Relaxed crystal structures

LiMnGe2O6 (C2/c), relaxed in r2SCAN+U:
{"group": "C2/c", "cell": {"a": 9.513, "b": 8.575, "c": 5.318, "beta": 98.51}, "sites": [["Li", "4e", 0, 0.2665, 0.25], ["Mn", "4e", 0, 0.906, 0.25], ["Ge", "8f", 0.3016, 0.0908, 0.2166], ["O", "8f", 0.1158, 0.0796, 0.1446], ["O", "8f", 0.3784, 0.2553, 0.3668], ["O", "8f", 0.3632, 0.0683, 0.9182]]}

LiMnPO4 (Pc), relaxed in r2SCAN+U:
{"group": "Pn", "cell": {"a": 6.864, "b": 5.101, "c": 5.056, "beta": 89.96}, "sites": [["Li", "2a", 0.75, 0.3059, 0.995], ["Mn", "2a", 0.249, 0.3104, 0.9918], ["P", "2a", -0.0002, 0.808, -0.0007], ["O", "2a", 0.1833, 0.6886, 0.8704], ["O", "2a", 0.8149, 0.6745, 0.8898], ["O", "2a", 0.9933, 0.1044, 0.942], ["O", "2a", 0.5082, 0.2441, 0.8001]]}

LiMnPO4 (I-4), relaxed in r2SCAN+U:
{"group": "I-4", "cell": {"a": 4.859, "c": 7.425}, "sites": [["Li", "2d", 0, 0.5, 0.75], ["Mn", "2c", 0, 0.5, 0.25], ["P", "2a", 0, 0, 0], ["O", "8g", 0.1917, 0.1774, 0.1182]]}

LiMnPO4 (Cc), relaxed in r2SCAN+U:
{"group": "Cc", "cell": {"a": 4.758, "b": 8.872, "c": 8.751, "beta": 107.93}, "sites": [["Li", "4a", 0.949, 0.5589, 0.875], ["Mn", "4a", 0.0941, 0.2012, 0.1286], ["P", "4a", 0.0579, 0.8799, -0.002], ["O", "4a", 0.328, 0.8819, 0.1517], ["O", "4a", 0.8747, 0.7362, 0.9951], ["O", "4a", 0.8672, 0.0209, -0.0078], ["O", "4a", 0.1887, 0.8786, 0.8571]]}

LiMn2O2(PO4) (P-1), relaxed in r2SCAN+U:
{"group": "P-1", "cell": {"a": 4.949, "b": 6.209, "c": 7.323, "alpha": 74.2, "beta": 107.23, "gamma": 87.07}, "sites": [["Li", "2i", 0.4914, 0.6772, 0.8237], ["Mn", "2i", 1.0023, 0.9216, 0.8236], ["Mn", "2i", 0.9846, 0.4101, 0.8197], ["P", "2i", 0.3699, 0.2262, 0.5989], ["O", "2i", 0.2028, 0.1492, 1.0002], ["O", "2i", 0.2139, 0.6298, 0.9776], ["O", "2i", 0.7003, 0.1942, 0.6654], ["O", "2i", 0.7402, 0.6977, 0.6363], ["O", "2i", 0.2652, 0.9991, 0.6709], ["O", "2i", 0.2571, 0.4123, 0.6691]]}

LiMn2GeO6 (P-1), relaxed in r2SCAN+U:
{"group": "P-1", "cell": {"a": 5.078, "b": 6.06, "c": 7.354, "alpha": 78.69, "beta": 110.88, "gamma": 91.35}, "sites": [["Li", "2i", 0.4797, 0.6766, 0.8139], ["Mn", "2i", 0.0071, 0.9294, 0.8235], ["Mn", "2i", 0.9808, 0.4202, 0.826], ["Ge", "2i", 0.3504, 0.2393, 0.6019], ["O", "2i", 0.1785, 0.1513, 0.9883], ["O", "2i", 0.2188, 0.5932, 0.9965], ["O", "2i", 0.7212, 0.2335, 0.6722], ["O", "2i", 0.7752, 0.7065, 0.666], ["O", "2i", 0.2546, 0.9714, 0.6851], ["O", "2i", 0.228, 0.4507, 0.6851]]}

LiMn2O2(PO4) (P-1), relaxed in r2SCAN+U:
{"group": "P-1", "cell": {"a": 5.37, "b": 5.723, "c": 7.558, "alpha": 78.36, "beta": 115.79, "gamma": 91.37}, "sites": [["Li", "2i", 1.0161, 0.93, 0.8256], ["Mn", "2i", 0.9822, 0.4132, 0.8084], ["Mn", "2i", 0.5197, 0.6852, 0.8344], ["P", "2i", 0.3817, 0.2306, 0.6035], ["O", "2i", 0.1986, 0.1571, 1.0018], ["O", "2i", 0.2462, 0.589, -0.0184], ["O", "2i", 0.6955, 0.2156, 0.6681], ["O", "2i", 0.7655, 0.7143, 0.6322], ["O", "2i", 0.2926, 0.9889, 0.6805], ["O", "2i", 0.2893, 0.4369, 0.6707]]}
